Relaxed structures: F-43m GaP(100) on P43212 ZnP2(001)

8 cells of GaP(100) on 5 of ZnP2(001), with [001] along [120]; the film is strained by +3.6% and +3.6% in the plane and −3.4% along its normal. The learned potential PET-MAD placed the film on the substrate, for up to three pairs of terminations. DFT then relaxed up to 6 Å on each side of the interface, with the rest of the substrate held and the rest of the film rigid, and the same atoms of each slab alone.

The interface (56 Ga, 136 P and 40 Zn atoms), relaxed in r2SCAN+rVV10:
232
Lattice="5.0366 10.0732 0 -10.0732 5.0366 0 0 0 48" pbc="T T F"
P -1.407 1.012 6.617
P -6.443 6.048 6.617
P -1.407 6.048 6.617
P -6.443 11.085 6.617
P -1.407 11.085 6.617
Zn -8.041 4.403 7.025
Zn -3.005 4.403 7.025
Zn 2.032 4.403 7.025
Zn -3.005 9.44 7.025
Zn 2.032 9.44 7.025
P -2.405 2.392 7.967
P -10.039 5.072 8.012
P -5.003 5.072 8.012
P 0.034 5.072 8.012
P -7.441 7.429 7.967
P -2.405 7.429 7.967
P 2.632 7.429 7.967
P -5.003 10.109 8.012
P 0.034 10.109 8.012
P -2.405 12.465 7.967
P -9.102 6.626 9.21
P -4.066 6.626 9.21
P 0.971 6.626 9.21
P -4.066 11.663 9.21
P 0.971 11.663 9.21
Zn -5.735 3.268 9.357
Zn -0.698 3.268 9.357
Zn -5.735 8.305 9.357
Zn -0.698 8.305 9.357
Zn -5.735 13.341 9.357
Zn -8.33 5.718 11.209
Zn -3.293 5.718 11.209
Zn 1.743 5.718 11.209
Zn -3.293 10.755 11.209
Zn 1.743 10.755 11.209
P -6.642 4.037 11.363
P -1.606 4.037 11.363
P -6.642 9.074 11.363
P -1.606 9.074 11.363
P 3.431 9.074 11.363
P -2.477 2.422 12.592
P -5.078 4.94 12.557
P -0.042 4.94 12.557
P -7.513 7.459 12.592
P -2.477 7.459 12.592
P 2.56 7.459 12.592
P -5.078 9.977 12.557
P -0.042 9.977 12.557
P -2.477 12.495 12.592
P -5.078 15.014 12.557
P -0.913 1.519 13.786
P -5.949 6.556 13.786
P -0.913 6.556 13.786
P -5.949 11.592 13.786
P -0.913 11.592 13.786
Zn -4.262 3.2 13.94
Zn 0.775 3.2 13.94
Zn -4.262 8.236 13.94
Zn 0.775 8.236 13.94
Zn -4.262 13.273 13.94
Zn -6.873 5.811 15.801
Zn -1.837 5.811 15.801
Zn -6.873 10.848 15.801
Zn -1.837 10.848 15.801
Zn 3.2 10.848 15.801
P -3.518 4.124 15.955
P 1.519 4.124 15.955
P -3.518 9.16 15.955
P 1.519 9.161 15.955
P -3.518 14.197 15.955
P -2.615 2.56 17.149
P -7.651 7.597 17.149
P -2.615 7.597 17.149
P 2.422 7.597 17.149
P -2.615 12.633 17.149
P -5.133 4.995 17.184
P -0.096 4.995 17.184
P -5.133 10.032 17.184
P -0.096 10.032 17.184
P 4.94 10.032 17.184
P -6.025 3.416 18.367
P -1.029 3.474 18.412
P 4.071 8.441 18.355
P -6.027 8.466 18.382
P -1.005 8.456 18.418
Zn 0.637 1.793 18.467
Zn -4.354 6.782 18.542
Zn 0.692 6.776 18.531
Zn 0.677 11.807 18.516
Zn -4.323 11.762 18.569
Zn -6.831 4.326 20.338
Zn 3.27 9.403 20.277
P -8.497 6.025 20.399
Zn -6.78 9.366 20.404
Zn -1.781 4.445 20.46
P 1.622 6.011 20.538
P 1.561 11.025 20.506
P -3.598 6.049 20.638
Zn -1.691 9.173 20.605
P -3.434 10.912 20.615
P -0.015 0.163 21.583
P -2.611 2.608 21.711
P -7.666 7.607 21.666
P 2.628 7.62 21.655
P -2.598 12.627 21.734
P -5.137 5.038 21.801
P 0.015 5.299 21.848
P 0.124 10.048 21.834
P -4.992 10.07 21.888
P -2.648 7.426 22.071
P 0.77 3.445 22.772
P -4.067 13.8 22.802
Zn -0.677 12.013 22.888
P -4.05 3.537 22.998
P 1.427 8.726 23.048
Zn -0.948 1.77 23.14
Zn -5.681 11.943 23.056
Zn -6.151 6.657 23.217
P -4.317 8.347 23.155
Zn 0.179 6.957 23.837
Ga -2.08 6.522 24.447
Ga 1.925 3.903 24.722
Ga -5.174 13.906 24.882
P -1.026 0.831 25.344
P -2.207 4.356 25.314
P -3.554 8.245 25.296
P -6.28 3.522 25.395
P -7.204 6.965 25.377
P 0.25 9.525 25.522
P -4.88 11.759 25.509
P 1.449 5.914 25.583
Ga -0.413 11.589 25.61
Ga -4.103 4.027 26.669
Ga -9.203 6.425 26.737
Ga -5.434 7.707 26.738
Ga -0.513 5.112 26.782
Ga -1.698 9.003 26.78
Ga 2.144 10.227 26.814
Ga -2.989 12.72 26.811
Ga -6.739 11.451 26.905
P -3.547 2.076 28.083
P 0.24 3.26 28.104
P -8.629 4.551 28.11
P -4.807 5.825 28.081
P -1.085 7.071 28.08
P 2.74 8.345 28.149
P -6.088 9.541 28.142
P -2.353 10.846 28.149
Ga -1.66 2.662 29.42
Ga -6.701 5.186 29.405
Ga -2.94 6.441 29.423
Ga 0.809 7.708 29.414
Ga -7.979 8.938 29.436
Ga -0.399 11.48 29.418
Ga -4.232 10.204 29.453
Ga -5.46 14.002 29.452
P -1.052 0.773 30.744
P -6.088 3.291 30.744
P -2.311 4.55 30.744
P 1.467 5.81 30.744
P -7.347 7.069 30.744
P -3.57 8.328 30.744
P 0.207 9.587 30.744
P -4.829 12.105 30.744
Ga -4.199 3.921 32.057
Ga -0.422 5.18 32.057
Ga -9.236 6.439 32.057
Ga -5.459 7.698 32.057
Ga -1.681 8.957 32.057
Ga 2.096 10.217 32.057
Ga -6.718 11.476 32.057
Ga -2.94 12.735 32.057
P -3.57 2.032 33.37
P 0.208 3.291 33.37
P -8.607 4.55 33.37
P -4.829 5.81 33.37
P -1.052 7.069 33.37
P 2.726 8.328 33.37
P -6.088 9.587 33.37
P -2.311 10.846 33.37
Ga -1.681 2.662 34.682
Ga -6.718 5.18 34.682
Ga -2.94 6.439 34.682
Ga 0.837 7.698 34.682
Ga -7.977 8.957 34.682
Ga -4.199 10.217 34.682
Ga -0.422 11.476 34.682
Ga -5.459 13.994 34.682
P -1.052 0.773 35.995
P -6.088 3.291 35.995
P -2.311 4.55 35.995
P 1.467 5.81 35.995
P -7.347 7.069 35.995
P -3.57 8.328 35.995
P 0.207 9.587 35.995
P -4.829 12.105 35.995
Ga -4.2 3.923 37.306
Ga -0.424 5.182 37.304
Ga -9.236 6.441 37.306
Ga -5.46 7.7 37.304
Ga -1.682 8.959 37.306
Ga 2.095 10.218 37.304
Ga -6.718 11.477 37.306
Ga -2.942 12.737 37.304
P -3.57 2.031 38.612
P 0.205 3.294 38.614
P -8.606 4.55 38.612
P -4.831 5.813 38.614
P -1.051 7.068 38.612
P 2.724 8.331 38.614
P -6.088 9.586 38.612
P -2.313 10.849 38.614
Ga -1.683 2.662 39.954
Ga -6.72 5.181 39.954
Ga -2.941 6.443 39.952
Ga 0.835 7.699 39.954
Ga -7.978 8.961 39.952
Ga -4.202 10.217 39.954
Ga -0.423 11.479 39.952
Ga -5.459 13.998 39.952
P -1.239 0.714 41.356
P -6.275 3.232 41.356
P -2.126 4.615 41.356
P 1.28 5.75 41.356
P -7.163 7.133 41.356
P -3.757 8.269 41.356
P 0.392 9.652 41.356
P -4.644 12.17 41.356
Ga -4.199 3.923 41.461
Ga -9.236 6.441 41.461
Ga -1.681 8.959 41.461
Ga -6.718 11.477 41.461

The strained slab of F-43m GaP(100) alone (56 Ga and 56 P atoms), relaxed in r2SCAN+rVV10:
112
Lattice="5.0366 10.0732 0 -10.0732 5.0366 0 0 0 30.24" pbc="T T F"
Ga -2.971 6.407 6.965
Ga -8.008 8.925 6.965
Ga -0.453 11.443 6.964
Ga -5.49 13.96 6.965
P -1.143 0.924 7.119
P -6.179 3.443 7.118
P -2.279 4.333 7.119
P 1.375 5.962 7.119
P -7.316 6.852 7.12
P -3.661 8.48 7.119
P 0.239 9.37 7.119
P -4.798 11.887 7.119
Ga -4.229 3.887 8.53
Ga -0.452 5.147 8.53
Ga -9.266 6.406 8.53
Ga -5.488 7.666 8.53
Ga -1.711 8.924 8.53
Ga 2.067 10.183 8.53
Ga -6.747 11.443 8.53
Ga -2.97 12.702 8.529
P -3.592 2.001 9.869
P 0.171 3.256 9.868
P -8.628 4.52 9.868
P -4.865 5.774 9.868
P -1.074 7.038 9.869
P 2.69 8.293 9.869
P -6.11 9.556 9.869
P -2.347 10.811 9.868
Ga -1.71 2.629 11.185
Ga -6.747 5.147 11.185
Ga -2.969 6.406 11.177
Ga 0.808 7.665 11.185
Ga -8.006 8.924 11.178
Ga -4.228 10.184 11.185
Ga -0.451 11.443 11.178
Ga -5.487 13.961 11.178
P -1.08 0.74 12.496
P -6.116 3.258 12.496
P -2.339 4.517 12.496
P 1.439 5.777 12.496
P -7.375 7.036 12.496
P -3.598 8.295 12.496
P 0.179 9.554 12.496
P -4.857 12.072 12.496
Ga -4.228 3.888 13.809
Ga -0.45 5.147 13.809
Ga -9.264 6.406 13.809
Ga -5.487 7.665 13.809
Ga -1.709 8.925 13.809
Ga 2.068 10.184 13.809
Ga -6.746 11.443 13.809
Ga -2.968 12.702 13.809
P -3.598 1.999 15.121
P 0.179 3.258 15.121
P -8.635 4.517 15.121
P -4.857 5.777 15.121
P -1.08 7.036 15.121
P 2.698 8.295 15.121
P -6.116 9.554 15.121
P -2.339 10.813 15.121
Ga -1.709 2.629 16.434
Ga -6.746 5.147 16.434
Ga -2.968 6.406 16.434
Ga 0.809 7.665 16.434
Ga -8.005 8.925 16.434
Ga -4.228 10.184 16.434
Ga -0.45 11.443 16.434
Ga -5.487 13.961 16.434
P -1.08 0.74 17.746
P -6.116 3.258 17.746
P -2.339 4.517 17.746
P 1.439 5.777 17.746
P -7.375 7.036 17.746
P -3.598 8.295 17.746
P 0.179 9.554 17.746
P -4.857 12.072 17.746
Ga -4.228 3.89 19.058
Ga -0.451 5.149 19.056
Ga -9.264 6.408 19.058
Ga -5.488 7.667 19.056
Ga -1.71 8.926 19.058
Ga 2.067 10.185 19.056
Ga -6.746 11.444 19.058
Ga -2.97 12.704 19.056
P -3.598 1.998 20.363
P 0.177 3.261 20.365
P -8.634 4.517 20.363
P -4.859 5.78 20.365
P -1.079 7.035 20.363
P 2.696 8.298 20.365
P -6.116 9.553 20.363
P -2.341 10.816 20.365
Ga -1.711 2.629 21.705
Ga -6.748 5.148 21.705
Ga -2.969 6.41 21.703
Ga 0.807 7.666 21.705
Ga -8.006 8.928 21.703
Ga -4.23 10.184 21.705
Ga -0.451 11.447 21.703
Ga -5.487 13.965 21.703
P -1.267 0.681 23.108
P -6.303 3.199 23.108
P -2.154 4.582 23.107
P 1.251 5.717 23.108
P -7.191 7.101 23.107
P -3.785 8.236 23.108
P 0.364 9.619 23.107
P -4.672 12.137 23.107
Ga -4.227 3.89 23.213
Ga -9.264 6.408 23.213
Ga -1.709 8.926 23.213
Ga -6.746 11.444 23.213

The interface (56 Ga, 136 P and 40 Zn atoms), relaxed in r2SCAN+rVV10:
232
Lattice="5.0366 10.0732 0 -10.0732 5.0366 0 0 0 50.4" pbc="T T F"
P -1.407 1.012 7.015
P -6.443 6.048 7.015
P -1.407 6.048 7.015
P -6.443 11.085 7.015
P -1.407 11.085 7.015
Zn -8.041 4.403 7.422
Zn -3.005 4.403 7.422
Zn 2.032 4.403 7.422
Zn -3.005 9.44 7.422
Zn 2.032 9.44 7.422
P -2.405 2.392 8.364
P -10.039 5.072 8.409
P -5.003 5.072 8.409
P 0.034 5.072 8.409
P -7.441 7.429 8.364
P -2.405 7.429 8.364
P 2.632 7.429 8.364
P -5.003 10.109 8.409
P 0.034 10.109 8.409
P -2.405 12.465 8.364
P -9.102 6.626 9.607
P -4.066 6.626 9.607
P 0.971 6.626 9.607
P -4.066 11.663 9.607
P 0.971 11.663 9.607
Zn -5.735 3.268 9.754
Zn -0.698 3.268 9.754
Zn -5.735 8.305 9.754
Zn -0.698 8.305 9.754
Zn -5.735 13.341 9.754
Zn -8.33 5.718 11.607
Zn -3.293 5.718 11.607
Zn 1.743 5.718 11.607
Zn -3.293 10.755 11.607
Zn 1.743 10.755 11.607
P -6.642 4.037 11.761
P -1.606 4.037 11.761
P -6.642 9.074 11.761
P -1.606 9.074 11.761
P 3.431 9.074 11.761
P -2.477 2.422 12.989
P -5.078 4.94 12.955
P -0.042 4.94 12.955
P -7.513 7.459 12.989
P -2.477 7.459 12.989
P 2.56 7.459 12.989
P -5.078 9.977 12.955
P -0.042 9.977 12.955
P -2.477 12.495 12.989
P -5.078 15.014 12.955
P -0.913 1.519 14.183
P -5.949 6.556 14.183
P -0.913 6.556 14.183
P -5.949 11.592 14.183
P -0.913 11.592 14.183
Zn -4.262 3.2 14.337
Zn 0.775 3.2 14.337
Zn -4.262 8.236 14.337
Zn 0.775 8.236 14.337
Zn -4.262 13.273 14.337
Zn -6.873 5.811 16.198
Zn -1.837 5.811 16.198
Zn -6.873 10.848 16.198
Zn -1.837 10.848 16.198
Zn 3.2 10.848 16.198
P -3.518 4.124 16.352
P 1.519 4.124 16.352
P -3.518 9.16 16.352
P 1.519 9.161 16.352
P -3.518 14.197 16.352
P -2.615 2.56 17.546
P -7.651 7.597 17.546
P -2.615 7.597 17.546
P 2.422 7.597 17.546
P -2.615 12.633 17.546
P -5.133 4.995 17.581
P -0.096 4.995 17.581
P -5.133 10.032 17.581
P -0.096 10.032 17.581
P 4.94 10.032 17.581
P -6.01 3.416 18.76
P -1 3.424 18.762
P -0.976 8.446 18.785
P 4.046 8.446 18.773
P -6.068 8.505 18.832
Zn 0.685 1.745 18.91
Zn -4.385 6.804 18.938
Zn -4.35 11.806 18.911
Zn 0.685 11.811 18.887
Zn 0.727 6.751 19.008
Zn -1.85 4.392 20.685
Zn -6.679 4.348 20.771
Zn -1.686 9.324 20.838
Zn 3.279 9.28 20.81
P 1.635 11.039 20.833
P -8.385 6.019 20.86
P -3.419 11.021 20.889
P -3.497 6.077 20.999
Zn -6.729 9.406 20.974
P 1.6 6.121 21.162
P -2.58 2.636 22.023
P 0.038 4.887 22.042
P -9.929 5.036 21.996
P -2.496 12.642 22.027
P 0.108 10.226 22.123
P -4.939 5.048 22.246
P -7.638 7.589 22.239
P -2.572 7.632 22.255
P -4.947 10.306 22.256
P 2.519 7.757 22.452
Zn -0.893 1.622 23.276
P -3.982 13.591 23.305
P 0.773 3.311 23.434
P -4.039 3.369 23.446
Zn -1.016 6.459 23.438
P -3.661 9.038 23.541
Zn -0.861 11.857 23.507
Zn -6.269 6.352 23.652
P 1.152 9.134 23.675
Zn -5.867 12.028 23.982
P -7.373 4.348 24.542
P 2.654 10.55 24.689
P -5.242 8.177 24.792
P 0.619 6.331 24.958
Ga -3.143 2.522 25.78
Ga -1.75 11.709 25.77
Ga 0.692 4.239 25.861
Ga -5.659 10.436 25.857
Ga 3.399 8.663 25.958
Ga -4.294 6.73 26.227
Ga -8.092 5.218 26.445
Ga -0.315 7.62 26.49
P -1.203 3.377 27.108
P -3.662 11.043 27.186
P -7.468 9.724 27.289
P 0.063 12.314 27.293
P -5.033 14.764 27.442
P -6.156 6.007 27.511
P -2.389 7.272 27.465
P 1.478 8.607 27.51
Ga -1.755 5.247 28.617
Ga -0.559 1.618 28.65
Ga -5.516 4.059 28.723
Ga 1.998 6.573 28.679
Ga -6.831 7.951 28.726
Ga -3.041 9.255 28.668
Ga 0.751 10.488 28.711
Ga -4.265 12.849 28.661
P -3.633 4.725 29.998
P 0.097 5.955 29.978
P -8.729 7.26 29.993
P -4.907 8.542 29.992
P -1.135 9.796 30.002
P 2.637 11.069 30.017
P -6.179 12.265 29.988
P -2.399 13.53 29.997
Ga -3.03 2.848 31.312
Ga 0.748 4.107 31.312
Ga -8.066 5.366 31.312
Ga -4.289 6.625 31.312
Ga -0.512 7.885 31.312
Ga 3.266 9.144 31.312
Ga -5.548 10.403 31.312
Ga -1.771 11.662 31.312
P -1.141 3.477 32.625
P -6.178 5.996 32.625
P -2.4 7.255 32.625
P 1.377 8.514 32.625
P -7.437 9.773 32.625
P -3.659 11.032 32.625
P 0.118 12.292 32.625
P -4.918 14.81 32.625
Ga -0.511 1.589 33.937
Ga -5.548 4.107 33.937
Ga -1.771 5.366 33.937
Ga 2.007 6.625 33.937
Ga -6.807 7.885 33.937
Ga -3.03 9.144 33.937
Ga 0.748 10.403 33.937
Ga -4.289 12.921 33.937
P -3.659 4.737 35.25
P 0.118 5.996 35.25
P -8.696 7.255 35.25
P -4.918 8.514 35.25
P -1.141 9.773 35.25
P 2.636 11.032 35.25
P -6.178 12.292 35.25
P -2.4 13.551 35.25
Ga -3.03 2.848 36.563
Ga 0.748 4.107 36.563
Ga -8.066 5.366 36.563
Ga -4.289 6.625 36.563
Ga -0.512 7.885 36.563
Ga 3.266 9.144 36.563
Ga -5.548 10.403 36.563
Ga -1.771 11.662 36.563
P -1.141 3.478 37.887
P -6.178 5.997 37.887
P -2.399 7.253 37.854
P 1.377 8.515 37.887
P -7.436 9.772 37.854
P -3.659 11.034 37.887
P 0.119 12.29 37.854
P -4.918 14.808 37.854
Ga -0.5 1.559 39.181
Ga -5.537 4.077 39.181
Ga -1.777 5.396 39.181
Ga 2.018 6.595 39.181
Ga -6.814 7.914 39.181
Ga -3.019 9.114 39.181
Ga 0.741 10.432 39.181
Ga -4.296 12.951 39.181
P -3.655 4.73 40.517
P 0.121 5.993 40.517
P -8.692 7.248 40.517
P -4.915 8.511 40.517
P -1.137 9.766 40.517
P 2.639 11.03 40.517
P -6.174 12.285 40.517
P -2.397 13.548 40.517
Ga -2.552 3.002 41.735
Ga 0.269 3.942 41.727
Ga -7.589 5.521 41.735
Ga -4.768 6.46 41.727
Ga -0.034 8.039 41.735
Ga 2.787 8.979 41.727
Ga -5.07 10.557 41.735
Ga -2.249 11.497 41.727
P -1.127 3.445 43.4
P -6.163 5.964 43.4
P 1.391 8.482 43.4
P -3.645 11 43.4

The strained slab of F-43m GaP(100) alone (56 Ga and 56 P atoms), relaxed in r2SCAN+rVV10:
112
Lattice="5.0366 10.0732 0 -10.0732 5.0366 0 0 0 32" pbc="T T F"
P 0.085 5.97 6.533
P -4.951 8.489 6.533
P 2.603 11.008 6.533
P -2.432 13.526 6.533
Ga -2.823 2.35 8.191
Ga 0.623 4.603 8.191
Ga -7.86 4.868 8.191
Ga -4.414 7.122 8.191
Ga -0.305 7.386 8.192
Ga 3.141 9.64 8.191
Ga -5.341 9.905 8.192
Ga -1.895 12.158 8.191
P -1.1 3.47 9.409
P -6.136 5.988 9.409
P -2.363 7.26 9.41
P 1.419 8.506 9.409
P -7.4 9.778 9.41
P -3.618 11.025 9.409
P 0.155 12.296 9.409
P -4.881 14.814 9.409
Ga -1.756 5.356 10.741
Ga -6.793 7.874 10.741
Ga 0.763 10.393 10.741
Ga -4.274 12.911 10.741
Ga -0.459 1.592 10.751
Ga -5.496 4.11 10.751
Ga 2.059 6.628 10.751
Ga -2.977 9.147 10.751
P -3.623 4.734 12.069
P 0.15 5.992 12.056
P -8.66 7.252 12.069
P -4.887 8.51 12.056
P -1.105 9.77 12.069
P 2.669 11.028 12.056
P -6.141 12.289 12.069
P -2.368 13.546 12.056
Ga -2.995 2.845 13.375
Ga 0.782 4.104 13.375
Ga -8.032 5.363 13.375
Ga -4.254 6.622 13.375
Ga -0.477 7.881 13.375
Ga 3.301 9.14 13.375
Ga -5.513 10.399 13.375
Ga -1.736 11.659 13.375
P -1.106 3.474 14.688
P -6.143 5.992 14.688
P -2.365 7.252 14.688
P 1.412 8.511 14.688
P -7.402 9.77 14.688
P -3.625 11.029 14.688
P 0.153 12.288 14.688
P -4.884 14.806 14.688
Ga -0.477 1.585 16
Ga -5.513 4.104 16
Ga -1.736 5.363 16
Ga 2.042 6.622 16
Ga -6.772 7.881 16
Ga -2.995 9.14 16
Ga 0.782 10.399 16
Ga -4.254 12.918 16
P -3.625 4.733 17.313
P 0.153 5.992 17.313
P -8.661 7.252 17.313
P -4.884 8.511 17.313
P -1.106 9.77 17.313
P 2.671 11.029 17.313
P -6.143 12.288 17.313
P -2.365 13.547 17.313
Ga -2.995 2.845 18.625
Ga 0.782 4.104 18.625
Ga -8.032 5.363 18.625
Ga -4.254 6.622 18.625
Ga -0.477 7.881 18.625
Ga 3.301 9.14 18.625
Ga -5.513 10.399 18.625
Ga -1.736 11.659 18.625
P -1.106 3.475 19.949
P -6.143 5.993 19.949
P -2.365 7.25 19.917
P 1.412 8.512 19.949
P -7.401 9.768 19.917
P -3.625 11.03 19.949
P 0.154 12.287 19.917
P -4.883 14.805 19.917
Ga -0.466 1.555 21.244
Ga -5.502 4.074 21.244
Ga -1.742 5.392 21.244
Ga 2.053 6.592 21.244
Ga -6.779 7.911 21.244
Ga -2.984 9.11 21.244
Ga 0.776 10.429 21.244
Ga -4.261 12.947 21.244
P -3.621 4.726 22.579
P 0.156 5.99 22.58
P -8.657 7.245 22.579
P -4.881 8.508 22.58
P -1.102 9.763 22.579
P 2.674 11.026 22.58
P -6.139 12.281 22.579
P -2.362 13.545 22.58
Ga -2.517 2.999 23.798
Ga 0.304 3.939 23.79
Ga -7.554 5.517 23.798
Ga -4.733 6.457 23.79
Ga 0.001 8.036 23.798
Ga 2.822 8.975 23.79
Ga -5.036 10.554 23.798
Ga -2.215 11.494 23.79
P -1.092 3.442 25.463
P -6.129 5.96 25.463
P 1.426 8.479 25.463
P -3.61 10.997 25.463
